Relaxed point defects in GaNaMg2Te4 (I-42m)

Each is one defect in a periodic cell, named by the atoms that it adds and removes. Nearby atoms may have rearranged, and its site needn't be the most stable one. Unless it was free, the lattice is the bulk crystal's, which may come from another functional.

Te in place of one Na atom (Ga6Mg12Na5Te25, charge -2, atomic moments summing to 0.6 μB), relaxed in r2SCAN+rVV10:
48
Lattice="-10.1399 3.38 -5.8554 -3.38 10.1399 5.8554 3.38 10.1399 -5.8554" pbc="T T T"
Mg -6.824 16.952 -8.657
Mg -6.809 10.26 -8.341
Te -4.429 11.648 -7.483
Te -8.696 8.393 -7.316
Te -8.482 15.433 -6.973
Ga -3.11 10.094 -5.87
Te -7.276 11.74 -5.902
Na -0.161 13.457 -5.844
Ga -9.952 10.133 -5.739
Ga 3.215 10.136 -5.712
Na -6.764 6.836 -5.584
Te -4.966 15.346 -4.67
Te -4.692 8.653 -4.355
Te -8.729 4.924 -4.282
Te -8.698 18.635 -4.296
Te 1.791 8.596 -4.179
Te -1.758 11.601 -4.17
Mg -6.72 10.453 -3.452
Te -9.441 11.338 -3.411
Mg -6.632 3.519 -3.078
Mg -3.391 13.665 -3.095
Mg -6.74 16.941 -3.147
Mg -3.2 6.783 -2.933
Mg -10.335 13.865 -2.87
Mg 0.175 10.222 -2.615
Te -8.076 8.344 -1.713
Te -5.274 12.133 -1.701
Te -5.119 5.29 -1.574
Te -1.498 15.151 -1.612
Te -5.083 18.639 -1.569
Te -8.322 15.255 -1.51
Te -1.687 1.483 -1.437
Te -1.386 8.241 -1.385
Te -12.127 12.165 -1.399
Na -10.15 10.111 -0.282
Na -3.434 10.184 -0.33
Ga -6.805 13.572 -0.166
Ga -6.738 6.788 -0.12
Ga -0.005 13.696 -0.002
Na -3.284 16.868 0.074
Te -8.296 12.005 1.303
Te -1.68 12.102 1.316
Te -1.611 5.087 1.401
Te -5.169 8.327 1.355
Te -5.238 15.005 1.406
Mg -3.266 6.837 2.819
Mg -6.761 10.128 2.788
Mg -3.529 13.417 2.947

Te in place of one Na atom (Ga6Mg12Na5Te25, charge -4, atomic moments summing to 0.6 μB), loosely relaxed in r2SCAN+rVV10:
48
Lattice="-10.1399 3.38 -5.8554 -3.38 10.1399 5.8554 3.38 10.1399 -5.8554" pbc="T T T"
Mg -6.773 16.999 -8.597
Mg -6.801 10.409 -8.372
Te -8.714 8.441 -7.566
Te -4.356 11.74 -7.383
Te -8.468 15.554 -6.944
Te -7.735 12.01 -6.274
Ga -3.03 10.139 -5.873
Ga -3.384 16.748 -5.91
Na -6.883 6.885 -5.822
Ga 3.185 10.265 -5.811
Ga -10.14 17.116 -5.785
Ga -9.846 10.232 -5.659
Na -0.105 13.465 -5.692
Te -4.883 8.793 -4.517
Te -4.926 15.191 -4.51
Te -8.71 4.963 -4.315
Te 1.795 8.672 -4.334
Te -8.666 18.654 -4.211
Te -1.631 11.488 -4.052
Mg -6.633 11.028 -3.918
Mg -6.601 3.467 -3.14
Mg -6.694 16.923 -3.135
Mg -3.43 6.876 -3.012
Te -9.18 11.179 -2.98
Mg -3.235 13.569 -3.006
Mg -10.227 13.668 -2.938
Mg 0.374 9.976 -2.303
Te -5.216 12.102 -1.71
Te -5.099 5.189 -1.558
Te -8.327 15.231 -1.558
Te -5.029 18.608 -1.55
Te -1.716 1.587 -1.535
Te -1.54 8.13 -1.477
Te -8.056 8.218 -1.528
Te -12.186 12.209 -1.418
Te -1.58 15.2 -1.44
Na -3.463 10.073 -0.355
Na -10.21 10.064 -0.294
Ga -6.823 13.536 -0.231
Na -3.383 16.851 0.279
Te -8.286 11.935 1.243
Te -1.615 11.969 1.272
Te -5.172 8.22 1.384
Te -5.388 14.991 1.422
Te -1.623 5.103 1.566
Mg -6.737 10.087 2.754
Mg -3.469 13.42 2.797
Mg -3.306 6.796 2.926

Te in place of one Mg atom (Ga6Mg11Na6Te25, charge +1, atomic moments summing to 0.6 μB), relaxed in r2SCAN+rVV10:
48
Lattice="-10.1399 3.38 -5.8554 -3.38 10.1399 5.8554 3.38 10.1399 -5.8554" pbc="T T T"
Te -7.182 16.597 -9.123
Mg -6.777 10.113 -8.738
Mg -3.213 13.388 -8.64
Te -8.61 8.587 -7.267
Te -4.864 11.584 -7.341
Te -8.775 15.234 -7.153
Ga -10.075 10.241 -5.886
Na -6.614 13.487 -5.873
Ga -10.1 23.586 -5.859
Ga -3.338 10.098 -5.84
Na -6.747 6.797 -5.708
Te 1.877 8.591 -4.36
Te -8.579 11.738 -4.378
Te -1.856 11.703 -4.397
Te -4.907 15.43 -4.376
Te -8.449 4.687 -4.344
Te -4.848 8.631 -4.309
Te -8.612 18.442 -4.346
Mg -0.058 10.098 -3.047
Mg -6.73 10.178 -2.962
Mg -3.41 13.54 -2.966
Mg -3.367 6.726 -2.912
Mg -10.11 13.573 -2.919
Mg -6.77 16.896 -2.89
Mg -0.137 17.075 -2.863
Mg -3.361 20.305 -2.887
Te -8.268 8.279 -1.563
Te -1.507 8.29 -1.531
Te -11.94 11.997 -1.5
Te -5.252 12.047 -1.515
Te -1.53 15.055 -1.534
Te -5.202 18.739 -1.478
Te -1.472 1.511 -1.417
Te -5.206 5.239 -1.442
Te -8.309 15.086 -1.419
Na -3.371 10.171 -0.11
Na -3.337 3.383 0.013
Ga -6.762 6.786 -0.024
Na -10.128 10.097 -0.03
Ga -6.762 13.532 0.01
Na -3.391 16.863 0.023
Ga -0.096 13.634 0.091
Te -1.724 5.534 1.383
Te -5.268 8.386 1.415
Te -8.255 11.945 1.456
Te -1.556 11.995 1.488
Te -5.233 15.017 1.521
Mg -3.387 13.52 2.971

Na in place of one Te atom (Ga6Mg12Na7Te23, charge +1), relaxed in r2SCAN+rVV10:
48
Lattice="-10.1399 3.38 -5.8554 -3.38 10.1399 5.8554 3.38 10.1399 -5.8554" pbc="T T T"
Mg -6.877 10.107 -9.182
Na -5.064 15.025 -8.6
Mg -7.629 17.81 -7.704
Te -5.031 11.598 -7.599
Mg -2.423 12.608 -7.604
Te -8.693 15.241 -7.603
Te -8.56 8.642 -7.414
Ga -3.669 9.93 -6.047
Na -6.909 13.39 -5.996
Ga -10.052 10.219 -5.924
Na -7.143 6.448 -5.835
Ga -3.397 16.832 -5.827
Ga -9.71 3.875 -5.484
Te -2.034 11.604 -4.754
Te -8.571 18.351 -4.841
Te 1.903 8.695 -4.677
Te -5.066 8.445 -4.454
Te -5.017 15.257 -4.529
Te -8.578 11.671 -4.34
Mg -0.064 9.993 -3.285
Mg -3.464 13.428 -3.078
Mg -6.854 16.848 -3.116
Mg -3.328 6.749 -3
Mg -6.734 10.13 -2.955
Mg -10.145 13.47 -2.899
Te -1.476 14.899 -1.763
Te -5.377 18.798 -1.751
Te -8.246 8.079 -1.686
Te -5.279 5.207 -1.574
Te -1.531 8.338 -1.537
Te -5.225 11.968 -1.469
Te -8.311 15.077 -1.493
Te -1.457 1.626 -1.424
Te -11.969 12.109 -1.373
Na -3.282 16.989 -0.432
Ga -0.141 13.293 -0.174
Na -9.882 10.352 -0.057
Ga -6.679 13.636 -0.012
Na -3.387 10.101 0.108
Na -3.197 3.467 0.234
Te -5.1 15.227 1.305
Te -1.49 5.443 1.54
Te -5.322 8.238 1.533
Te -1.542 12.006 1.558
Te -8.149 12.101 1.564
Mg -3.476 13.611 2.901
Mg -3.331 6.954 2.988
Mg -6.615 10.236 2.963

Na in place of one Te atom (Ga6Mg12Na7Te23, charge +3), relaxed in r2SCAN+rVV10:
48
Lattice="-10.1399 3.38 -5.8554 -3.38 10.1399 5.8554 3.38 10.1399 -5.8554" pbc="T T T"
Mg -6.688 9.903 -8.975
Na -5.999 14.188 -8.849
Mg -7.612 17.737 -7.78
Mg -2.581 12.661 -7.641
Te -8.643 15.188 -7.413
Te -5.108 11.557 -7.33
Te -8.406 8.527 -7.21
Ga -3.479 10.048 -5.854
Ga -9.97 10.182 -5.856
Ga -3.476 16.836 -5.932
Na -6.851 13.41 -5.546
Na -6.82 6.77 -5.133
Te -8.465 18.367 -4.767
Te -1.888 11.84 -4.724
Te 1.967 8.653 -4.391
Te -4.969 15.389 -4.381
Te -4.788 8.715 -4.108
Te -8.683 11.645 -4.128
Mg -0.119 10.192 -3.199
Mg -3.42 13.547 -2.995
Mg -10.09 13.716 -2.903
Mg -6.844 16.889 -2.933
Mg -3.274 6.75 -2.819
Mg -6.731 10.231 -2.799
Te -5.462 5.243 -1.778
Te -8.271 8.059 -1.824
Te -11.927 11.927 -1.66
Te -1.438 15.003 -1.655
Te -5.309 18.81 -1.576
Te -1.358 8.302 -1.519
Te -5.275 12.146 -1.425
Te -8.414 15.243 -1.264
Ga -0.381 19.834 -0.616
Na -3.27 3.66 -0.2
Na -3.396 10.114 -0.178
Na -9.782 10.252 -0.17
Na -3.376 16.887 -0.2
Ga -0.08 13.401 -0.1
Ga -6.749 13.695 0.089
Te -5.298 8.271 1.315
Te -1.46 5.254 1.411
Te -1.578 11.975 1.42
Te -8.291 12.102 1.549
Te -5.139 15.135 1.548
Mg -3.403 6.766 2.652
Mg -6.792 10.117 2.743
Mg -3.25 13.611 2.916
Te -4.928 11.689 4.231

Na in place of one Te atom (Ga6Mg12Na7Te23, charge -1), relaxed in r2SCAN+rVV10:
48
Lattice="-10.1399 3.38 -5.8554 -3.38 10.1399 5.8554 3.38 10.1399 -5.8554" pbc="T T T"
Mg -6.919 10.214 -8.968
Mg -4.102 14.235 -8.678
Mg -6.288 16.463 -8.318
Te -8.668 8.555 -7.451
Te -4.931 11.6 -7.511
Te -8.685 15.286 -7.328
Na -5.717 7.806 -7.033
Na -6.81 13.367 -5.983
Ga -10.146 9.963 -5.764
Ga -3.476 10.132 -5.846
Ga -9.666 3.508 -5.719
Ga -3.278 16.939 -5.684
Na -8.505 6.177 -5.486
Na -6.791 20.428 -5.375
Te 1.847 8.726 -4.482
Te -4.901 15.192 -4.466
Te -8.578 11.55 -4.38
Te -4.991 8.602 -4.264
Te -1.893 11.571 -4.346
Te -8.714 18.293 -4.323
Mg -6.742 16.674 -3.059
Mg 0.214 16.548 -2.953
Mg -3.388 6.727 -2.88
Mg -0.038 9.975 -2.884
Mg -10.205 13.293 -2.905
Mg -3.462 13.38 -2.867
Mg -6.84 10.105 -2.752
Te -5.41 18.735 -1.603
Te -11.934 11.685 -1.514
Te -1.53 14.876 -1.501
Te -8.423 14.997 -1.495
Te -5.232 5.262 -1.381
Te -1.575 8.186 -1.307
Te -5.324 11.961 -1.302
Te -8.306 8.405 -1.09
Na -3.244 17.059 -0.33
Na -3.333 3.233 -0.095
Ga -0.094 13.338 0.053
Ga -6.877 13.585 0.111
Na -3.54 9.987 0.252
Te -5.207 15.229 1.321
Te -1.224 4.799 1.57
Te -1.595 11.877 1.593
Te -8.461 12.386 1.778
Te -5.268 8.127 1.899
Mg -3.574 13.502 2.786
Mg -6.905 10.296 2.911
Te -4.845 11.568 4.255

Na in place of one Te atom (Ga6Mg12Na7Te23, charge +2, atomic moments summing to 0.5 μB), relaxed in r2SCAN+rVV10:
48
Lattice="-10.1399 3.38 -5.8554 -3.38 10.1399 5.8554 3.38 10.1399 -5.8554" pbc="T T T"
Mg -6.812 10.063 -9.141
Na -5.13 15 -8.373
Mg -7.627 17.818 -7.704
Te -5.036 11.627 -7.575
Mg -2.411 12.618 -7.6
Te -8.641 15.22 -7.59
Te -8.539 8.661 -7.385
Ga -3.636 9.97 -6.032
Ga -10.032 10.245 -5.899
Na -6.917 13.353 -5.901
Ga -3.387 16.84 -5.851
Ga -10.11 3.507 -5.83
Na -6.892 6.684 -5.801
Na 0.117 13.686 -5.592
Te -2.005 11.641 -4.759
Te -8.563 18.345 -4.842
Te 1.775 8.559 -4.626
Te -5.001 15.272 -4.542
Te -4.961 8.534 -4.355
Te -8.605 11.671 -4.262
Mg -0.103 10.047 -3.243
Mg -3.473 13.433 -3.086
Mg -6.843 16.85 -3.125
Mg -3.276 6.747 -2.957
Mg -6.727 10.158 -2.914
Mg -10.138 13.542 -2.891
Te -1.448 14.872 -1.792
Te -5.388 18.817 -1.76
Te -8.242 8.069 -1.717
Te -5.281 5.221 -1.604
Te -1.549 1.659 -1.486
Te -1.505 8.349 -1.501
Te -5.22 11.999 -1.454
Te -8.292 15.104 -1.48
Te -11.946 12.036 -1.414
Na -3.345 16.912 -0.546
Ga -0.114 13.288 -0.182
Na -9.822 10.279 -0.008
Ga -6.654 13.663 0.001
Na -3.404 10.107 0.064
Te -5.07 15.229 1.336
Te -1.455 5.423 1.529
Te -5.315 8.25 1.503
Te -1.549 11.993 1.519
Te -8.178 12.152 1.545
Mg -3.353 6.898 2.908
Mg -6.691 10.215 2.872
Mg -3.399 13.629 2.891

Na in place of one Ga atom (Ga5Mg12Na7Te24, charge -2), relaxed in r2SCAN+rVV10:
48
Lattice="-10.1399 3.38 -5.8554 -3.38 10.1399 5.8554 3.38 10.1399 -5.8554" pbc="T T T"
Mg -6.812 10.031 -8.69
Mg -3.195 13.545 -8.581
Te -8.81 15.556 -7.503
Te -4.716 11.447 -7.417
Te -8.638 8.46 -7.272
Na -6.758 13.511 -6.841
Ga -3.374 9.933 -5.815
Ga -10.036 10.128 -5.814
Ga -3.407 16.821 -5.831
Na -6.871 6.491 -5.734
Na 0.187 13.247 -5.532
Te -8.298 11.727 -4.63
Te -5.096 15.198 -4.623
Te -8.583 18.564 -4.504
Te -4.955 8.459 -4.324
Te -1.948 11.507 -4.278
Te -8.529 4.851 -3.891
Te 1.773 8.595 -3.917
Mg -9.958 13.487 -3.214
Mg -6.755 16.913 -3.106
Mg -3.476 13.516 -3
Mg -6.646 10.2 -2.912
Mg -3.36 6.738 -2.77
Mg -9.971 6.812 -2.753
Mg -0.181 10.012 -2.691
Te -11.991 12.14 -2.047
Te -8.261 15.077 -1.624
Te -1.597 15.135 -1.623
Te -5.202 18.666 -1.536
Te -8.195 8.423 -1.356
Te -5.109 11.961 -1.321
Te -5.027 5.141 -1.179
Te -1.701 8.298 -1.111
Na -10.353 10.363 -0.353
Ga -6.751 13.599 -0.063
Ga -0.062 13.683 -0.074
Na -0.045 0.048 -0.012
Na -3.173 17.094 0.04
Na -3.429 10.15 0.818
Te -8.446 12.103 1.271
Te -5.251 15.25 1.348
Te -1.336 5.155 1.53
Te -1.413 12.21 1.557
Te -5.465 8.154 1.679
Mg -3.289 6.718 2.757
Mg -6.975 10.277 2.792
Mg -3.54 13.614 2.836
Te -5.123 11.792 4.049

Na in place of one Ga atom (Ga5Mg12Na7Te24, charge -1, atomic moments summing to 0.6 μB), loosely relaxed in r2SCAN+rVV10:
48
Lattice="-10.1399 3.38 -5.8554 -3.38 10.1399 5.8554 3.38 10.1399 -5.8554" pbc="T T T"
Na -6.784 13.441 -11.573
Mg -6.781 10.019 -8.621
Mg -3.236 13.49 -8.58
Mg -6.647 16.934 -8.644
Te -8.776 15.563 -7.419
Te -4.721 11.441 -7.327
Te -8.626 8.451 -7.217
Na -6.768 13.487 -6.734
Ga -3.454 16.779 -5.897
Ga -3.325 9.939 -5.771
Ga -10.059 10.142 -5.819
Na -6.835 6.534 -5.65
Na 0.267 13.189 -5.628
Te -5.099 15.212 -4.586
Te -8.378 11.722 -4.542
Te -8.562 18.63 -4.485
Te -4.912 8.482 -4.289
Te -1.896 11.536 -4.269
Te -8.513 4.867 -3.898
Te 1.75 8.547 -3.819
Mg -9.972 13.628 -3.244
Mg -6.758 16.937 -3.09
Mg -3.449 13.534 -3.003
Mg -6.645 10.191 -2.911
Mg -3.391 6.724 -2.745
Mg -0.16 10.069 -2.657
Te -12.08 12.203 -2.136
Te -8.281 15.123 -1.588
Te -1.62 15.177 -1.589
Te -5.178 18.644 -1.494
Te -8.222 8.391 -1.435
Te -5.137 12 -1.367
Te -5.052 5.087 -1.21
Te -1.687 8.29 -1.166
Na -10.343 10.384 -0.415
Ga -6.767 13.603 -0.072
Ga -0.018 13.768 -0.081
Na -3.213 17.059 0.161
Na -3.425 10.2 0.606
Te -8.423 12.077 1.295
Te -5.286 15.188 1.428
Te -1.396 5.202 1.54
Te -5.455 8.186 1.487
Te -1.43 12.25 1.452
Mg -3.428 6.722 2.692
Mg -6.981 10.165 2.737
Mg -3.442 13.636 2.813
Te -4.938 11.614 3.932

Mg in place of one Te atom (Ga6Mg13Na6Te23, charge +2), relaxed in r2SCAN+rVV10:
48
Lattice="-10.1399 3.38 -5.8554 -3.38 10.1399 5.8554 3.38 10.1399 -5.8554" pbc="T T T"
Mg -6.651 13.616 -8.951
Mg -6.869 9.968 -8.908
Mg -2.935 13.069 -8.487
Mg -7.305 17.417 -8.468
Te -5.095 11.74 -7.431
Te -8.506 15.173 -7.434
Te -8.458 8.475 -7.152
Ga -10.065 10.161 -5.946
Ga -3.336 10.161 -5.842
Ga -10.139 16.922 -5.825
Ga -9.767 3.659 -5.712
Na -6.7 13.533 -5.431
Na -7.06 6.488 -4.989
Te 1.817 8.496 -4.556
Te -1.796 11.809 -4.57
Te -8.492 18.446 -4.536
Te -4.906 8.687 -4.431
Te -8.676 11.662 -4.32
Te -4.86 15.501 -4.236
Mg -0.065 10.057 -3.173
Mg -3.295 6.841 -3.03
Mg -6.726 10.234 -2.977
Mg -3.308 13.54 -2.976
Mg -10.102 13.58 -2.862
Mg -6.883 16.921 -2.835
Te -8.24 8.164 -1.771
Te -5.356 5.322 -1.748
Te -1.322 14.986 -1.658
Te -5.315 18.927 -1.658
Te -5.243 12.128 -1.571
Te -1.321 1.524 -1.512
Te -1.476 8.325 -1.538
Te -11.919 12.055 -1.44
Te -8.434 15.196 -1.263
Na -3.296 3.472 -0.377
Na -3.427 16.85 -0.436
Na -9.935 10.177 -0.168
Ga -6.814 6.754 -0.051
Na -3.379 10.212 -0.113
Ga -6.698 13.671 -0.022
Te -1.675 5.371 1.284
Te -5.228 8.306 1.338
Te -8.076 11.929 1.395
Te -1.478 11.989 1.436
Te -5.111 15.144 1.439
Mg -3.335 6.957 2.873
Mg -6.555 10.158 2.928
Mg -3.283 13.592 2.917

Mg in place of one Te atom (Ga6Mg13Na6Te23, charge +3, atomic moments summing to 0.4 μB), relaxed in r2SCAN+rVV10:
48
Lattice="-10.1399 3.38 -5.8554 -3.38 10.1399 5.8554 3.38 10.1399 -5.8554" pbc="T T T"
Mg -6.784 9.896 -8.893
Mg -6.756 13.498 -8.901
Mg -2.861 13.053 -8.378
Mg -7.317 17.474 -8.378
Te -5.098 11.747 -7.45
Te -8.485 15.163 -7.438
Te -8.432 8.491 -7.143
Ga -10.026 10.194 -5.927
Ga -3.318 10.155 -5.827
Na -6.657 13.531 -5.392
Na -6.949 6.61 -5.022
Te -1.796 11.866 -4.628
Te -8.47 18.413 -4.582
Te 1.707 8.401 -4.525
Te -4.859 8.747 -4.355
Te -8.674 11.698 -4.283
Te -4.834 15.536 -4.228
Mg -0.128 10.153 -3.153
Mg -3.264 6.85 -3.01
Mg -3.31 13.555 -2.99
Mg -6.729 10.277 -2.941
Mg -10.081 13.642 -2.848
Mg -6.881 16.913 -2.844
Te -5.353 5.364 -1.76
Te -8.213 8.173 -1.779
Te -1.304 14.976 -1.673
Te -5.334 18.941 -1.675
Te -5.247 12.177 -1.567
Te -1.381 1.551 -1.498
Te -1.434 8.333 -1.539
Te -11.875 11.992 -1.451
Te -8.422 15.231 -1.233
Na -3.536 16.747 -0.568
Na -3.304 3.573 -0.356
Na -3.397 10.21 -0.199
Na -9.865 10.147 -0.118
Ga -0.014 20.158 -0.083
Ga -6.792 6.785 -0.047
Ga -0.025 13.53 0.033
Ga -6.683 13.7 0.005
Te -1.615 5.371 1.286
Te -5.202 8.333 1.341
Te -8.079 11.969 1.406
Te -1.5 11.956 1.413
Te -5.087 15.135 1.487
Mg -3.33 6.918 2.82
Mg -6.594 10.155 2.888
Mg -3.224 13.591 2.919

Ga in place of one Te atom (Ga7Mg12Na6Te23, charge +1), loosely relaxed in r2SCAN+rVV10:
48
Lattice="-10.1399 3.38 -5.8554 -3.38 10.1399 5.8554 3.38 10.1399 -5.8554" pbc="T T T"
Ga -6.223 14.183 -9.225
Mg -6.791 10.068 -8.732
Mg -2.988 13.177 -8.537
Mg -7.018 17.084 -8.51
Te -8.603 8.492 -7.287
Te -4.927 11.678 -7.337
Te -8.761 15.4 -7.251
Ga -10.116 10.101 -5.892
Na -6.779 13.574 -5.869
Ga -3.446 16.863 -5.856
Ga -3.34 10.117 -5.843
Na -7.026 6.499 -5.51
Te -4.953 8.588 -4.471
Te -8.578 11.637 -4.442
Te -1.868 11.689 -4.363
Te -8.603 18.48 -4.397
Te -4.966 15.396 -4.344
Te 2.099 8.842 -4.233
Mg -3.388 6.791 -2.996
Mg -6.709 10.172 -2.992
Mg -10.102 13.49 -3.02
Mg -0.04 10.132 -2.919
Mg -3.386 13.569 -2.915
Mg -6.839 16.92 -2.871
Te -11.963 11.959 -1.67
Te -5.283 5.26 -1.571
Te -8.235 8.231 -1.618
Te -1.506 1.493 -1.512
Te -1.522 8.248 -1.506
Te -5.228 12.02 -1.513
Te -5.212 18.773 -1.507
Te -8.401 15.07 -1.426
Te -1.588 15.141 -1.449
Na -3.385 3.34 -0.098
Na -10.14 10.138 -0.149
Ga -6.746 13.573 -0.061
Ga -13.033 13.831 -0.118
Na -3.347 10.163 0.008
Ga -0.121 13.618 0.077
Na -3.284 17.097 0.142
Te -1.56 5.194 1.41
Te -5.235 8.244 1.386
Te -8.199 11.897 1.362
Te -5.237 15.112 1.415
Te -1.552 12.034 1.544
Mg -3.41 6.735 2.858
Mg -6.674 10.092 2.893
Mg -3.488 13.533 2.905

Ga in place of one Te atom (Ga7Mg12Na6Te23, charge +3), relaxed in r2SCAN+rVV10:
48
Lattice="-10.1399 3.38 -5.8554 -3.38 10.1399 5.8554 3.38 10.1399 -5.8554" pbc="T T T"
Ga -6.281 13.958 -9.037
Mg -6.709 9.868 -8.917
Mg -7.302 17.52 -8.3
Mg -2.837 13.027 -8.146
Te -8.559 15.222 -7.48
Te -5.096 11.658 -7.416
Te -8.396 8.492 -7.174
Ga -3.421 10.14 -5.861
Ga -9.964 10.213 -5.943
Ga -3.436 16.93 -5.864
Na -6.74 13.526 -5.579
Na -6.921 6.629 -5.028
Te -1.879 11.874 -4.661
Te -8.49 18.346 -4.62
Te 1.895 8.567 -4.408
Te -4.845 8.731 -4.26
Te -8.645 11.704 -4.267
Te -4.906 15.471 -4.308
Mg -0.127 10.242 -3.218
Mg -3.366 13.575 -2.976
Mg -3.255 6.84 -2.939
Mg -6.712 10.293 -2.895
Mg -10.062 13.694 -2.914
Mg -6.849 16.902 -2.86
Te -5.349 5.383 -1.691
Te -8.213 8.227 -1.71
Te -1.34 8.34 -1.598
Te -11.842 11.913 -1.584
Te -1.38 15.009 -1.629
Te -5.304 18.867 -1.582
Te -1.432 1.566 -1.52
Te -5.245 12.164 -1.483
Te -8.422 15.236 -1.241
Ga -0.296 19.818 -0.55
Na -3.331 3.584 -0.262
Na -3.448 16.822 -0.274
Na -3.396 10.112 -0.244
Ga -0.022 13.441 -0.059
Na -9.893 10.139 -0.012
Ga -6.718 13.694 0.037
Te -1.529 5.335 1.259
Te -5.236 8.335 1.394
Te -1.546 11.934 1.371
Te -8.189 12.038 1.468
Te -5.131 15.1 1.557
Mg -3.359 6.791 2.726
Mg -6.716 10.166 2.861
Mg -3.195 13.587 2.896

Ga in place of one Te atom (Ga7Mg12Na6Te23, charge -1), relaxed in r2SCAN+rVV10:
48
Lattice="-10.1399 3.38 -5.8554 -3.38 10.1399 5.8554 3.38 10.1399 -5.8554" pbc="T T T"
Te -7.766 12.456 -9.846
Ga -5.682 14.579 -9.656
Mg -6.908 16.821 -8.956
Mg -3.46 13.365 -8.892
Mg -6.694 10.155 -8.571
Te -8.605 8.501 -7.278
Te -4.708 11.508 -7.194
Te -8.738 15.605 -7.22
Na -6.73 13.55 -6.296
Ga -3.503 16.833 -5.978
Ga -10.122 10.12 -5.874
Na -0.034 13.369 -5.903
Ga -3.283 9.974 -5.702
Na -7.135 6.43 -5.386
Te -8.509 11.699 -4.516
Te -5.035 15.344 -4.434
Te -4.948 8.483 -4.323
Te -8.618 18.505 -4.277
Te -1.864 11.623 -4.209
Mg -6.748 10.147 -2.956
Mg -10.087 13.496 -3.043
Mg -0.126 16.881 -3.041
Mg -3.44 20.164 -2.989
Mg -3.411 13.617 -2.911
Mg -3.43 6.672 -2.848
Mg 0.111 10.25 -2.808
Mg -6.801 16.883 -2.831
Te -12.027 11.975 -1.773
Te -8.349 8.234 -1.668
Te -1.441 8.247 -1.591
Te -5.312 5.107 -1.51
Te -5.246 12.031 -1.503
Te -8.426 15.066 -1.378
Te -1.669 15.231 -1.357
Te -5.102 18.596 -1.33
Na -10.24 10.134 -0.191
Ga -13.025 13.935 -0.234
Na -3.333 10.124 -0.047
Ga -6.808 13.507 -0.004
Ga -0.125 13.677 0.12
Na -3.096 17.212 0.56
Te -5.327 8.238 1.31
Te -1.626 5.251 1.376
Te -8.306 11.882 1.404
Te -5.266 15.086 1.44
Te -1.583 12.047 1.543
Mg -3.526 13.511 2.941
Te -4.978 11.558 4.251

Ga in place of one Te atom (Ga7Mg12Na6Te23, charge +2, atomic moments summing to 0.5 μB), relaxed in r2SCAN+rVV10:
48
Lattice="-10.1399 3.38 -5.8554 -3.38 10.1399 5.8554 3.38 10.1399 -5.8554" pbc="T T T"
Ga -6.368 13.85 -9.232
Mg -6.795 9.902 -8.889
Mg -7.287 17.487 -8.356
Mg -2.872 13.023 -8.247
Te -8.59 15.255 -7.478
Te -5.061 11.624 -7.424
Te -8.44 8.468 -7.137
Ga -3.397 10.121 -5.899
Ga -9.99 10.202 -5.911
Ga -3.453 16.911 -5.888
Na -6.725 13.552 -5.752
Na -6.941 6.584 -4.998
Te -1.848 11.809 -4.632
Te -8.529 18.39 -4.588
Te 1.851 8.505 -4.45
Te -4.847 8.706 -4.3
Te -8.59 11.73 -4.327
Te -4.929 15.45 -4.335
Mg -0.079 10.157 -3.194
Mg -3.352 13.559 -3.016
Mg -3.266 6.844 -2.935
Mg -6.693 10.288 -2.929
Mg -10.068 13.634 -2.903
Mg -6.877 16.9 -2.883
Te -5.362 5.355 -1.712
Te -8.224 8.242 -1.718
Te -11.876 11.972 -1.553
Te -1.419 15.026 -1.64
Te -5.282 18.816 -1.6
Te -1.438 1.536 -1.516
Te -1.384 8.337 -1.547
Te -5.229 12.162 -1.5
Te -8.428 15.213 -1.246
Na -3.314 3.543 -0.271
Na -3.44 16.819 -0.261
Na -3.36 10.178 -0.171
Na -9.948 10.177 -0.052
Ga -13.44 13.461 -0.135
Ga -0.027 13.473 -0.075
Ga -6.717 13.679 0.029
Te -1.59 5.382 1.305
Te -5.235 8.324 1.333
Te -1.512 11.978 1.425
Te -8.138 11.98 1.46
Te -5.143 15.106 1.548
Mg -3.389 6.877 2.815
Mg -6.654 10.115 2.899
Mg -3.259 13.561 2.944
